Relaxed point defects in Ba2CdSbP (Cmc21)

Each is one defect in a periodic cell, named by the atoms that it adds and removes. Nearby atoms may have rearranged, and its site needn't be the most stable one. Unless it was free, the lattice is the bulk crystal's, which may come from another functional.

K in place of one Ba atom (Ba19Cd10KP10Sb10, charge +1), relaxed in r2SCAN+rVV10:
50
Lattice="-9.2777 0 7.5628 -2.3194 -9.7032 -7.5628 2.3194 -9.7032 7.5628" pbc="T T T"
Ba -2.304 -10.273 -3.824
Cd -4.678 -7.968 -2.975
Sb -2.061 -6.717 -2.79
Ba -2.254 -13.344 -1.719
P -4.705 -10.851 -1.63
Ba -2.438 -9.149 -0.057
Ba -6.968 -9.306 0.002
Cd -9.279 -12.124 0.819
Cd -4.648 -11.865 0.789
Cd -2.335 -1.852 1.033
Cd 0.01 -11.414 1.058
K -0.105 -15.378 1.566
Sb -2.307 -12.876 1.873
Sb -4.557 -3.496 1.853
Sb -0.043 -3.408 1.893
Sb -6.896 -13.091 1.956
P -2.456 -18.58 2.115
Ba -4.418 -15.748 2.051
P 0.001 -8.55 2.134
P -4.713 -8.308 2.226
Ba -2.243 -6.006 2.212
Ba -7.139 -5.919 2.272
P -9.793 -7.835 2.83
Ba -4.842 -0.604 3.71
Ba -6.736 -10.231 3.791
Ba -2.332 -10.065 3.788
Cd -6.831 -17.036 4.588
Cd 0.037 -7.642 4.636
Cd -4.621 -7.364 4.638
Cd -8.975 -8.191 5.312
Sb -9.262 -16.052 5.618
Ba -2.165 -13.444 5.732
Sb -2.225 -6.334 5.74
Sb -4.464 -16.1 5.758
Ba -9.383 -3.722 5.805
Ba -4.607 -3.722 5.846
Ba -6.957 -13.453 5.915
P -4.571 -11.174 5.942
Sb -6.923 -6.359 5.89
P 0.042 -10.892 5.991
P -9.198 -10.779 6.014
P -6.98 -1.322 6.096
Ba -2.392 -9.295 7.475
Ba -9.25 -18.849 7.633
Ba -6.668 -9.367 7.653
Cd -4.575 -12.133 8.348
Sb -6.982 -12.878 9.534
Ba -6.943 -6.031 9.6
P -4.553 -8.304 9.792
Ba -6.867 -10.033 11.431

K in place of one Ba atom (Ba19Cd10KP10Sb10, charge -1), loosely relaxed in r2SCAN+rVV10:
50
Lattice="-9.2777 0 7.5628 -2.3194 -9.7032 -7.5628 2.3194 -9.7032 7.5628" pbc="T T T"
Ba -2.297 -10.098 -3.766
Cd -4.591 -7.487 -3.014
Sb -2.312 -6.426 -1.791
Ba -2.309 -13.421 -1.722
P -4.643 -11.045 -1.581
Ba -2.324 -9.365 0.011
Ba -6.937 -9.303 -0.019
Cd -4.632 -11.989 0.824
Cd 0.005 -11.984 0.85
Cd -9.288 -11.86 0.898
Cd -2.311 -2.11 0.914
Ba -4.554 -15.721 2.02
K 0.014 -15.664 2.03
Sb -6.953 -13.068 1.972
Sb -2.318 -13.026 2.012
Ba -6.991 -6.01 2.018
Ba -2.312 -5.995 1.997
Sb -4.635 -3.349 1.967
Sb 0 -3.337 1.989
P -2.364 -18.256 2.191
P -9.211 -8.529 2.196
P -4.632 -8.394 2.203
P -0.002 -8.408 2.182
Ba -6.918 -10.133 3.805
Ba -2.307 -10.086 3.796
Ba -4.665 -0.428 3.8
Cd -6.933 -17.129 4.552
Cd -9.298 -7.475 4.553
Cd -4.647 -7.421 4.586
Cd 0.002 -7.432 4.567
Sb -4.607 -16.08 5.709
Sb -9.266 -16.045 5.667
Sb -6.985 -6.373 5.733
Sb -2.319 -6.363 5.746
Ba -2.281 -13.412 5.821
Ba -9.313 -3.687 5.844
Ba -4.678 -3.704 5.839
Ba -6.956 -13.431 5.862
P -9.264 -11.048 5.994
P -4.621 -11.026 5.995
P 0.018 -10.974 6.012
P -6.977 -1.291 6.019
Ba -2.338 -9.307 7.545
Ba -9.265 -18.862 7.577
Ba -6.971 -9.332 7.555
Cd -4.645 -11.938 8.414
Ba -6.951 -5.999 9.546
Sb -6.947 -13.022 9.583
P -4.629 -8.41 9.732
Ba -6.949 -10.067 11.38

C in place of one P atom (Ba20CCd10P9Sb10, charge -1), loosely relaxed in r2SCAN+rVV10:
50
Lattice="-9.2777 0 7.5628 -2.3194 -9.7032 -7.5628 2.3194 -9.7032 7.5628" pbc="T T T"
Ba -2.383 -10.246 -3.78
Cd -4.636 -7.443 -2.948
Sb -2.316 -6.353 -1.784
Ba -2.283 -13.468 -1.58
P -4.726 -11.181 -1.52
Ba -2.549 -9.356 -0.13
Ba 0.018 -19.071 0.116
Ba -6.997 -9.409 0.093
Cd -2.348 -2.318 0.337
Cd -9.304 -12.03 0.892
Cd -4.646 -12.036 0.936
Cd -0.06 -11.585 1.011
P -0.288 -8.8 1.731
Sb -0.102 -3.365 1.884
Sb -4.531 -3.426 1.965
Ba -4.657 -15.724 2.135
Ba 0.045 -15.707 2.119
Sb -6.986 -13.091 2.056
Sb -2.29 -13.03 2.103
Ba -2.138 -6.176 2.138
Ba -6.952 -6.07 2.116
P -2.331 -18.121 2.249
P -9.301 -8.514 2.277
P -4.644 -8.467 2.276
C 0.599 -8.088 3.032
Ba -4.618 -0.496 3.844
Ba -6.923 -10.169 3.87
Ba -2.22 -9.982 3.866
Cd -6.967 -17.219 4.735
Cd -4.637 -7.487 4.657
Cd -9.323 -7.725 4.765
Cd 0.073 -7.485 5.041
Sb -6.987 -6.482 5.805
Ba -9.147 -3.835 5.769
Sb -4.646 -16.149 5.86
Ba -2.462 -13.545 5.86
Sb -2.368 -6.415 5.904
Ba -4.67 -3.8 5.889
Sb -9.162 -16.052 6.035
Ba -7.013 -13.38 5.952
P -9.315 -11.007 5.954
P -6.995 -1.355 6.039
P -4.597 -11.072 6.076
Ba -2.388 -9.357 7.71
Ba -6.88 -9.339 7.685
Cd -4.609 -12.091 8.485
Sb -7.009 -13.011 9.591
Ba -7.022 -6.034 9.798
P -4.602 -8.445 9.898
Ba -6.966 -10.058 11.4

C in place of one P atom (Ba20CCd10P9Sb10, charge +1, atomic moments summing to 0.9 μB), loosely relaxed in r2SCAN+rVV10:
50
Lattice="-9.2777 0 7.5628 -2.3194 -9.7032 -7.5628 2.3194 -9.7032 7.5628" pbc="T T T"
Ba -2.415 -10.226 -3.797
Cd -4.639 -7.468 -2.924
Sb -2.295 -6.416 -1.758
Ba -2.291 -13.407 -1.629
P -4.741 -11.169 -1.533
Ba -2.613 -9.376 -0.099
Ba -7.031 -9.385 0.067
Cd -2.317 -2.271 0.4
Cd -4.687 -12.092 0.896
Cd -9.306 -12.047 0.897
Cd -0.018 -11.698 0.884
P -0.081 -8.787 1.706
Sb -0.086 -3.396 1.919
Sb -4.526 -3.403 1.958
Ba -4.618 -15.711 2.138
Sb -7.01 -13.149 2.053
Sb -2.271 -12.976 2.056
Ba -6.99 -6.051 2.14
Ba -2.237 -6.093 2.123
Ba 0.064 -15.71 2.165
P -2.34 -18.119 2.255
P -9.282 -8.512 2.305
P -4.612 -8.424 2.274
C 0.21 -8.215 3.262
Ba -6.899 -10.183 3.782
Ba -2.29 -9.977 3.843
Ba -4.636 -0.49 3.848
Cd -6.942 -17.158 4.688
Cd -4.654 -7.458 4.654
Cd -9.303 -7.87 4.862
Cd 0.047 -7.278 5.18
Sb -6.997 -6.487 5.824
Ba -9.178 -3.865 5.806
Sb -4.642 -16.123 5.854
Ba -2.375 -13.573 5.854
Ba -6.975 -13.39 5.88
P -9.288 -10.869 5.949
Ba -4.71 -3.79 5.886
Sb -9.137 -16.046 6.045
P -4.507 -11.124 6.008
Sb -2.412 -6.392 5.967
P -7.018 -1.362 6.045
Ba -6.718 -9.425 7.519
Ba -9.195 -19.057 7.732
Ba -2.375 -9.372 7.748
Cd -4.58 -12.141 8.424
Sb -6.992 -12.963 9.584
Ba -7.042 -6.1 9.726
P -4.668 -8.434 9.879
Ba -6.915 -10.038 11.429

C in place of one P atom (Ba20CCd10P9Sb10, charge +3), loosely relaxed in r2SCAN+rVV10:
50
Lattice="-9.2777 0 7.5628 -2.3194 -9.7032 -7.5628 2.3194 -9.7032 7.5628" pbc="T T T"
Ba -2.265 -10.253 -3.855
Cd -4.627 -7.991 -2.54
Sb -2.358 -6.389 -1.931
Ba -2.359 -13.431 -1.728
P -4.648 -10.783 -1.655
Ba -7.116 -9.34 -0.081
Ba -2.165 -9.303 -0.1
Cd -9.289 -12.016 0.729
Cd 0.025 -11.935 0.808
Cd -4.633 -11.583 0.9
Cd -2.349 -2.209 1.291
Sb -6.927 -12.999 1.834
Sb 0.039 -3.466 1.844
Sb -2.335 -12.957 1.919
Ba -6.998 -6.087 1.912
Ba -2.328 -6.025 1.858
Sb -4.712 -3.472 1.871
Ba -4.654 -15.557 1.965
Ba 0.026 -15.577 2.018
P -4.66 -8.587 2.05
P -9.385 -8.43 2.145
P 0.071 -8.515 2.163
P -2.316 -17.965 2.261
Ba -7.014 -10.14 3.724
Ba -2.4 -10.032 3.695
Ba -4.657 -0.495 3.7
Cd -4.646 -7.504 4.431
Cd 0.027 -7.382 4.435
Cd -6.94 -17.124 4.51
Cd -9.299 -7.512 4.544
Sb -6.926 -6.442 5.636
Sb -2.32 -6.448 5.623
Sb -9.285 -16.12 5.692
Sb -4.621 -16.147 5.656
Ba -2.434 -13.576 5.743
Ba -9.184 -3.879 5.737
Ba -4.59 -3.736 5.749
Ba -6.986 -13.457 5.757
P -9.252 -11.083 5.921
P -4.58 -11.072 5.896
P -7.05 -1.388 5.896
Ba -6.944 -9.357 7.442
Ba -9.179 -19.023 7.498
Ba -2.453 -9.32 7.489
Cd -4.662 -12.007 8.284
C -0.037 -9.791 9.145
Sb -6.936 -13.027 9.532
Ba -6.89 -6.016 9.475
P -4.546 -8.371 9.67
Ba -6.767 -10.034 11.22

C in place of one P atom (Ba20CCd10P9Sb10, atomic moments summing to 0.5 μB), loosely relaxed in r2SCAN+rVV10:
50
Lattice="-9.2777 0 7.5628 -2.3194 -9.7032 -7.5628 2.3194 -9.7032 7.5628" pbc="T T T"
Ba -2.388 -10.22 -3.769
Cd -4.639 -7.477 -2.928
Sb -2.3 -6.405 -1.774
Ba -2.285 -13.443 -1.602
P -4.725 -11.162 -1.528
Ba -2.546 -9.38 -0.116
Ba 0.04 -19.074 0.132
Ba -7.012 -9.397 0.054
Cd -2.321 -2.309 0.355
Cd -4.678 -12.075 0.913
Cd -9.305 -12.023 0.887
Cd -0.017 -11.645 0.984
P -0.067 -8.783 1.716
Sb -0.086 -3.357 1.909
Sb -4.507 -3.424 1.968
Sb -7.02 -13.128 2.058
Sb -2.288 -13.018 2.073
Ba -6.952 -6.047 2.119
Ba -4.656 -15.711 2.155
Ba 0.05 -15.7 2.151
Ba -2.139 -6.124 2.163
P -2.35 -18.127 2.256
P -9.279 -8.524 2.281
P -4.579 -8.453 2.276
C 0.183 -8.049 3.242
Ba -6.903 -10.183 3.818
Ba -2.211 -10 3.861
Ba -4.641 -0.505 3.85
Cd -6.976 -17.234 4.724
Cd -4.612 -7.481 4.653
Cd -9.296 -7.759 4.782
Cd 0.027 -7.412 5.255
Sb -4.659 -16.146 5.84
Sb -6.967 -6.484 5.791
Ba -9.171 -3.847 5.795
Ba -2.398 -13.574 5.85
Ba -6.997 -13.396 5.918
Ba -4.698 -3.779 5.887
Sb -9.152 -16.056 6.04
P -4.517 -11.132 6.02
P -9.283 -10.951 5.977
Sb -2.413 -6.379 5.991
P -7.02 -1.346 6.026
Ba -6.752 -9.421 7.518
Ba -2.362 -9.382 7.703
Cd -4.574 -12.132 8.45
Sb -6.977 -12.999 9.598
Ba -7.101 -6.1 9.774
P -4.694 -8.459 9.891
Ba -7.033 -10.034 11.432

C in place of one P atom (Ba20CCd10P9Sb10, charge +2, atomic moments summing to 0.6 μB), loosely relaxed in r2SCAN+rVV10:
50
Lattice="-9.2777 0 7.5628 -2.3194 -9.7032 -7.5628 2.3194 -9.7032 7.5628" pbc="T T T"
Ba -2.316 -10.207 -3.921
Cd -4.631 -7.908 -2.538
Sb -2.333 -6.394 -1.91
Ba -2.348 -13.416 -1.763
P -4.646 -10.771 -1.667
Ba -7.121 -9.324 -0.085
Ba -2.173 -9.304 -0.087
Cd -9.287 -12.016 0.736
Cd 0.019 -11.946 0.792
Cd -4.638 -11.589 0.884
Cd -2.345 -2.233 1.003
Sb -6.921 -13.001 1.833
Sb 0.029 -3.467 1.845
Sb -2.342 -12.965 1.904
Ba -6.995 -6.078 1.94
Ba -2.314 -6.029 1.873
Sb -4.693 -3.485 1.874
Ba -4.663 -15.588 1.987
Ba 0.03 -15.61 2.045
P -4.652 -8.572 2.059
P -9.336 -8.431 2.146
P -2.308 -17.936 2.188
P 0.054 -8.502 2.164
Ba -4.622 -0.478 3.635
Ba -6.996 -10.142 3.718
Ba -2.389 -10.052 3.692
Cd -4.644 -7.489 4.443
Cd 0.027 -7.38 4.445
Cd -6.942 -17.158 4.529
Cd -9.287 -7.534 4.555
Sb -2.32 -6.435 5.638
Sb -9.285 -16.134 5.713
Sb -4.632 -16.119 5.658
Sb -6.931 -6.434 5.655
Ba -4.606 -3.713 5.735
Ba -2.406 -13.56 5.785
Ba -6.98 -13.457 5.764
Ba -9.206 -3.858 5.763
P -9.256 -11.063 5.91
P -4.58 -11.079 5.916
P -7.04 -1.373 5.897
Ba -6.931 -9.364 7.477
Ba -2.425 -9.32 7.54
Ba -9.224 -19.044 7.562
Cd -4.649 -12.022 8.312
C -0.038 -9.856 9.211
Sb -6.949 -13.036 9.526
Ba -6.891 -6.023 9.484
P -4.592 -8.401 9.685
Ba -6.81 -10.054 11.227

One interstitial H atom (Ba16Cd8HP8Sb8), relaxed in r2SCAN+rVV10 with the lattice free:
41
Lattice="-4.6501 0.0315 -7.539 0 -0.063 15.0781 0 19.4606 -0.0808" pbc="T T T"
Ba -4.648 3.782 -5.653
Sb -4.63 16.181 -5.6
P -4.646 11.089 -5.414
Cd -2.322 2.407 -3.113
Cd -4.634 12.029 -3.028
H -2.322 17.045 -2.494
Sb -4.649 3.34 -1.894
Sb -2.322 13.128 -1.862
Ba -2.322 6.056 -1.847
P -4.644 8.448 -1.661
P -2.322 18.192 -1.613
Ba -2.322 10.137 -0.07
Cd -4.643 7.469 0.714
Cd -0.001 7.469 0.714
Cd -2.322 17.253 0.89
Ba -4.646 3.751 1.886
Sb -2.322 6.399 1.877
Ba -2.322 13.448 1.962
P -2.322 1.276 2.069
P -4.648 11.058 2.125
Ba -2.322 9.359 3.7
Ba -4.591 19.143 3.678
Ba -0.053 19.143 3.678
Cd -2.322 2.388 4.399
Sb -4.645 3.308 5.645
Ba -2.322 6.025 5.688
Sb -2.322 13.028 5.677
Ba -4.57 15.673 5.791
Ba -0.075 15.673 5.791
P -2.322 18.076 5.883
Ba -4.57 0.379 7.515
Ba -0.075 0.379 7.515
Ba -2.322 10.081 7.482
Cd -2.322 17.206 8.317
Sb -2.322 6.366 9.407
Ba -2.322 13.407 9.515
Sb -0.014 16.118 9.478
P -2.322 1.253 9.662
Ba -2.322 9.312 11.234
Cd -0.01 11.966 12.05
P -0.001 8.385 13.417
